Relaxed structures: P213 CoSi(110) on F-43m BeSe(110)

2 cells of CoSi(110) on 3 of BeSe(110), with [1-10] along [1-1-2]; the film is strained by +2.0% and +2.0% in the plane and −1.2% along its normal. The learned potential PET-MAD placed the film on the substrate, for up to three pairs of terminations. DFT then relaxed up to 6 Å on each side of the interface, with the rest of the substrate held and the rest of the film rigid, and the same atoms of each slab alone.

The interface (30 Be, 32 Co, 30 Se and 32 Si atoms), relaxed in r2SCAN+rVV10:
124
Lattice="3.6455 5.1555 0 -7.291 5.1555 0 0 0 43.2" pbc="T T F"
Se 0.002 1.208 6.739
Se -3.643 6.363 6.739
Se 0.002 6.363 6.739
Be -1.821 2.209 7.287
Be -5.466 7.365 7.287
Be -1.821 7.365 7.287
Be 0.003 0.011 8.617
Be -3.643 5.167 8.617
Be 0.003 5.167 8.617
Se -5.467 3.871 8.68
Se -1.821 3.871 8.68
Se 1.824 3.871 8.68
Se 0.001 1.28 10.487
Be -1.821 2.573 10.508
Se -3.645 6.436 10.487
Se 0.001 6.436 10.487
Be -5.467 7.729 10.508
Be -1.821 7.729 10.508
Be 0 0 12.308
Se -5.468 3.867 12.308
Se -1.823 3.867 12.308
Se 1.823 3.867 12.308
Be -3.646 5.155 12.308
Be 0 5.155 12.308
Se 0 1.289 14.131
Be -1.823 2.578 14.131
Be 1.823 2.578 14.131
Se -3.646 6.444 14.131
Se 0 6.444 14.131
Be -1.823 7.733 14.131
Be 0 0 15.953
Se -5.468 3.867 15.953
Se -1.823 3.867 15.953
Se 1.823 3.867 15.953
Be -3.646 5.155 15.953
Be 0 5.155 15.953
Se 0 1.289 17.776
Be -1.823 2.578 17.776
Be 1.823 2.578 17.776
Se -3.646 6.444 17.776
Se 0 6.444 17.776
Be -1.823 7.733 17.776
Se -1.797 3.922 19.544
Se 1.826 3.843 19.561
Se -5.462 3.882 19.616
Be 3.627 5.136 19.607
Be 0.045 5.154 19.551
Be -3.639 5.189 19.651
Be -1.738 2.616 21.296
Se 0.096 6.518 21.3
Se -0.015 1.247 21.443
Be -5.479 7.703 21.356
Be -1.804 7.662 21.358
Se -3.644 6.461 21.522
Se -1.64 4.127 22.984
Se 1.751 3.717 23.143
Be 0.23 5.253 23.099
Se -4.992 3.596 23.303
Be 2.908 5.522 23.384
Be -3.518 5.256 23.585
Si 1.184 6.595 24.826
Si -2.814 9.356 24.909
Co -0.251 0.83 25.448
Si -1.72 4.086 25.358
Si -5.366 6.659 25.402
Co -3.837 3.231 25.451
Co -3.329 5.795 25.945
Co 0.368 3.274 26.07
Co -0.476 5.823 26.211
Co -4.168 8.386 26.327
Si -1.969 7.521 26.734
Si 1.69 4.987 26.803
Co -1.931 2.175 26.911
Co -5.608 4.726 26.928
Si 0.226 1.52 27.526
Si -3.457 4.061 27.47
Si -0.691 4.072 27.849
Si -4.331 6.612 27.841
Co 1.568 3.279 28.435
Co -2.099 5.841 28.386
Si 0.09 6.622 28.397
Si -3.54 9.19 28.438
Co 2.218 5.859 29.06
Co -1.421 8.423 29.06
Co -2.336 3.256 29.295
Co -5.971 5.827 29.311
Si -0.134 2.433 29.935
Co -0.118 4.758 29.942
Si -3.774 5.003 29.924
Co -3.76 7.325 29.952
Si 2.038 4.049 30.517
Si -1.607 6.627 30.517
Si 1.12 6.616 30.906
Si -2.526 9.194 30.906
Co -0.252 0.692 31.453
Co -3.897 3.269 31.453
Si -1.716 4.044 31.476
Si -5.361 6.622 31.476
Co 0.403 3.271 32.089
Co -3.242 5.849 32.089
Co -0.514 5.846 32.332
Co -4.159 8.423 32.332
Co -1.946 2.155 32.981
Co -5.591 4.732 32.981
Si 1.71 5.018 32.996
Si -1.936 7.596 32.996
Si 0.201 1.449 33.56
Si -3.445 4.027 33.56
Si -0.697 4.052 33.922
Si -4.342 6.63 33.922
Co 1.573 3.276 34.421
Co -2.073 5.854 34.421
Si 0.147 6.654 34.685
Si -3.498 9.232 34.685
Co 2.238 5.816 35.174
Co -1.408 8.393 35.174
Co -2.315 3.346 35.336
Co -5.961 5.924 35.336
Si -0.169 2.449 35.956
Co -0.104 4.737 35.966
Si -3.815 5.026 35.956
Co -3.749 7.315 35.966
Si 2.015 3.911 36.531
Si -1.63 6.488 36.531

The strained slab of P213 CoSi(110) alone (32 Co and 32 Si atoms), relaxed in r2SCAN+rVV10:
64
Lattice="3.6455 5.1555 0 -7.291 5.1555 0 0 0 25.6" pbc="T T F"
Si 1.276 6.729 6.951
Si -2.37 9.307 6.951
Co -0.211 0.715 7.527
Co -3.856 3.293 7.526
Si -1.719 4.126 7.501
Si -5.364 6.704 7.501
Co 0.353 3.255 8.153
Co -3.293 5.833 8.153
Co -0.447 5.879 8.305
Co -4.093 8.457 8.305
Si 1.71 4.979 8.818
Si -1.936 7.557 8.818
Co -1.916 2.191 9.078
Co -5.561 4.768 9.078
Si 0.243 1.496 9.574
Si -3.402 4.074 9.574
Si -0.663 4.095 9.934
Si -4.308 6.673 9.934
Co 1.601 3.297 10.51
Co -2.044 5.875 10.51
Si 0.121 6.638 10.502
Si -3.524 9.215 10.502
Co 2.25 5.88 11.157
Co -1.396 8.458 11.158
Co -2.302 3.282 11.411
Co -5.947 5.86 11.411
Si -0.099 2.454 12.021
Co -0.089 4.775 12.035
Si -3.745 5.032 12.021
Co -3.735 7.353 12.035
Si 2.065 4.076 12.611
Si -1.581 6.654 12.611
Si 1.147 6.643 13
Si -2.499 9.221 13
Co -0.225 0.719 13.547
Co -3.871 3.297 13.547
Si -1.689 4.071 13.57
Si -5.335 6.649 13.57
Co 0.43 3.299 14.183
Co -3.216 5.876 14.183
Co -0.487 5.873 14.426
Co -4.133 8.45 14.426
Co -1.919 2.182 15.075
Co -5.565 4.76 15.075
Si 1.736 5.045 15.091
Si -1.909 7.623 15.091
Si 0.227 1.476 15.654
Si -3.419 4.054 15.654
Si -0.67 4.08 16.016
Si -4.316 6.657 16.016
Co 1.599 3.304 16.515
Co -2.046 5.881 16.515
Si 0.173 6.681 16.78
Si -3.472 9.259 16.78
Co 2.264 5.843 17.268
Co -1.381 8.421 17.268
Co -2.289 3.374 17.43
Co -5.934 5.951 17.43
Si -0.143 2.476 18.05
Si -3.788 5.053 18.05
Co -0.077 4.764 18.06
Co -3.723 7.342 18.06
Si 2.042 3.938 18.625
Si -1.604 6.516 18.625
